Relaxed structures: R-3m CuAlO2(01-12) on P63/mmc AgAlO2(10-10)

2 cells of CuAlO2(01-12) on 1 of AgAlO2(10-10), with [2-1-10] along [1-210]; the film is strained by +3.9% and +1.2% in the plane and −1.6% along its normal. The learned potential PET-MAD placed the film on the substrate, for up to three pairs of terminations. DFT then relaxed up to 6 Å on each side of the interface, with the rest of the substrate held and the rest of the film rigid, and the same atoms of each slab alone.

The interface (16 Ag, 32 Al, 16 Cu and 64 O atoms), relaxed in r2SCAN+rVV10:
128
Lattice="2.8692 0 0 0 12.2236 0 0 0 51.2" pbc="T T F"
Ag 0.002 3.053 6.792
O 2.868 0.948 6.973
O 2.867 5.158 6.973
Al 1.434 0.211 7.809
Al 1.434 5.895 7.809
O 2.868 7.041 8.511
Ag 0.001 9.167 8.513
O 2.868 11.29 8.513
Ag 1.435 3.055 9.389
O 1.435 0.957 9.498
O 1.434 5.152 9.498
Al 0 6.134 10.262
Al 2.869 12.2 10.262
Ag 1.436 9.167 11.048
O 1.435 7.079 11.077
O 1.434 11.254 11.078
O 0 0.942 11.919
Ag 0.001 3.056 11.895
O 2.869 5.169 11.919
Al 1.435 0 12.74
Al 1.435 6.112 12.74
O 0 7.065 13.568
Ag 0 9.168 13.568
O 0 11.27 13.568
O 1.435 0.954 14.397
Ag 1.435 3.056 14.397
O 1.435 5.158 14.397
Al 0 0 15.225
Al 0 6.112 15.225
O 1.435 7.065 16.053
Ag 1.435 9.168 16.053
O 1.435 11.27 16.053
O 0 0.954 16.881
Ag 0 3.056 16.881
O 0 5.158 16.881
Al 1.435 0 17.71
Al 1.435 6.112 17.71
O 0 7.065 18.538
Ag 0 9.168 18.538
O 0 11.27 18.538
O 1.435 0.954 19.366
Ag 1.435 3.056 19.366
O 1.435 5.158 19.366
Al 0 0 20.194
Al 0 6.112 20.194
O 1.435 7.073 21.036
Ag 1.435 9.16 21.048
O 1.435 11.254 21.024
O 0.001 0.955 21.8
Ag 0.001 3.075 21.908
O 0.001 5.184 21.883
Al 1.435 0.038 22.611
Al 1.435 6.13 22.717
O 0.001 11.306 23.526
O 0.001 7.089 23.562
Ag 0.001 9.188 23.588
O 1.436 1.1 24.15
O 1.436 5.168 24.379
Ag 1.436 3.127 24.493
Al 0.001 0.169 25.03
Al 0.001 6.084 25.248
O 1.436 6.92 26.077
Ag 1.436 9.277 26.064
O 1.436 11.957 26.051
O 0.002 4.924 27.117
Cu 0.002 3.009 27.658
Al 1.436 6.04 27.761
O 0.002 10.761 27.82
Al 1.436 11.949 27.897
O 0.002 1.096 28.18
Cu 0.002 9.014 28.215
O 0.002 7.177 28.361
O 1.436 5.587 29.658
O 1.437 11.814 29.783
Al 0.002 0.773 30.119
Cu 1.437 3.784 30.115
Al 0.002 6.78 30.16
Cu 1.437 9.939 30.265
O 1.437 1.981 30.581
O 1.437 8.035 30.611
O 0.002 0.373 31.991
O 0.002 6.449 31.993
Al 1.437 1.562 32.449
Cu 0.001 4.618 32.449
Al 1.437 7.674 32.449
Cu 0.001 10.729 32.449
O 0.003 2.76 32.942
O 0.003 8.872 32.942
O 1.436 1.074 34.277
O 1.436 7.186 34.277
Al 0.002 2.272 34.768
Cu 1.436 5.327 34.768
Al 0.002 8.383 34.768
Cu 1.436 11.439 34.768
O 1.438 3.47 35.261
O 1.438 9.582 35.261
O 0.001 1.784 36.596
O 0.001 7.895 36.596
Al 1.437 2.982 37.088
Cu 0.001 6.037 37.088
Al 1.437 9.093 37.088
Cu 0.001 12.149 37.088
O 0.003 4.18 37.58
O 0.003 10.292 37.58
O 1.436 2.494 38.915
O 1.436 8.605 38.915
Cu 1.436 0.635 39.407
Al 0.002 3.691 39.407
Cu 1.436 6.747 39.407
Al 0.002 9.803 39.407
O 1.437 4.891 39.868
O 1.437 11.003 39.868
O 0 3.316 41.279
O 0 9.427 41.279
Cu 0.002 1.476 41.686
Al 1.435 4.516 41.72
Cu 0.002 7.588 41.686
Al 1.435 10.628 41.72
O 0.001 5.735 42.088
O 0.001 11.847 42.088
O 1.434 4.231 43.659
O 1.434 10.343 43.659
Al 0.002 5.579 43.923
Al 0.002 11.691 43.923
Cu 1.436 2.334 44.004
Cu 1.436 8.446 44.004
O 1.437 0.49 44.411
O 1.437 6.602 44.411

The strained slab of R-3m CuAlO2(01-12) alone (16 Al, 16 Cu and 32 O atoms), relaxed in r2SCAN+rVV10:
64
Lattice="2.8692 0 0 0 12.2236 0 0 0 30.24" pbc="T T F"
O 0.003 4.777 6.646
O 0.003 10.889 6.646
Cu 0.003 2.938 7.069
Al 1.438 5.795 7.136
Cu 0.003 9.05 7.069
Al 1.438 11.906 7.137
O 0.003 1.035 7.395
O 0.004 7.147 7.395
O 1.438 5.637 8.96
O 1.438 11.749 8.961
Al 0.003 0.746 9.329
Al 0.004 6.857 9.329
Cu 1.438 3.786 9.375
Cu 1.438 9.898 9.375
O 1.438 1.942 9.77
O 1.438 8.054 9.77
O 0.004 0.366 11.179
O 0.004 6.478 11.179
Al 1.438 1.566 11.64
Cu 0.003 4.622 11.64
Al 1.438 7.677 11.64
Cu 0.003 10.733 11.64
O 0.005 2.764 12.133
O 0.005 8.876 12.133
O 1.438 1.077 13.467
O 1.438 7.189 13.467
Al 0.004 2.276 13.959
Cu 1.438 5.331 13.959
Al 0.004 8.387 13.959
Cu 1.438 11.443 13.959
O 1.44 3.474 14.452
O 1.44 9.585 14.452
O 0.003 1.787 15.786
O 0.003 7.899 15.786
Al 1.438 2.985 16.278
Cu 0.003 6.041 16.278
Al 1.438 9.097 16.278
Cu 0.003 12.153 16.278
O 0.005 4.184 16.771
O 0.005 10.295 16.771
O 1.438 2.497 18.106
O 1.438 8.609 18.106
Cu 1.438 0.639 18.597
Al 0.004 3.695 18.597
Cu 1.438 6.751 18.597
Al 0.004 9.807 18.597
O 1.439 4.895 19.059
O 1.439 11.007 19.059
O 0.002 3.319 20.47
O 0.002 9.431 20.47
Cu 0.004 1.48 20.876
Al 1.437 4.52 20.911
Cu 0.004 7.592 20.876
Al 1.437 10.632 20.911
O 0.003 5.739 21.279
O 0.003 11.851 21.279
O 1.436 4.235 22.849
O 1.436 10.347 22.849
Al 0.003 5.583 23.114
Al 0.003 11.695 23.114
Cu 1.438 2.338 23.195
Cu 1.438 8.45 23.195
O 1.439 0.494 23.602
O 1.439 6.606 23.602
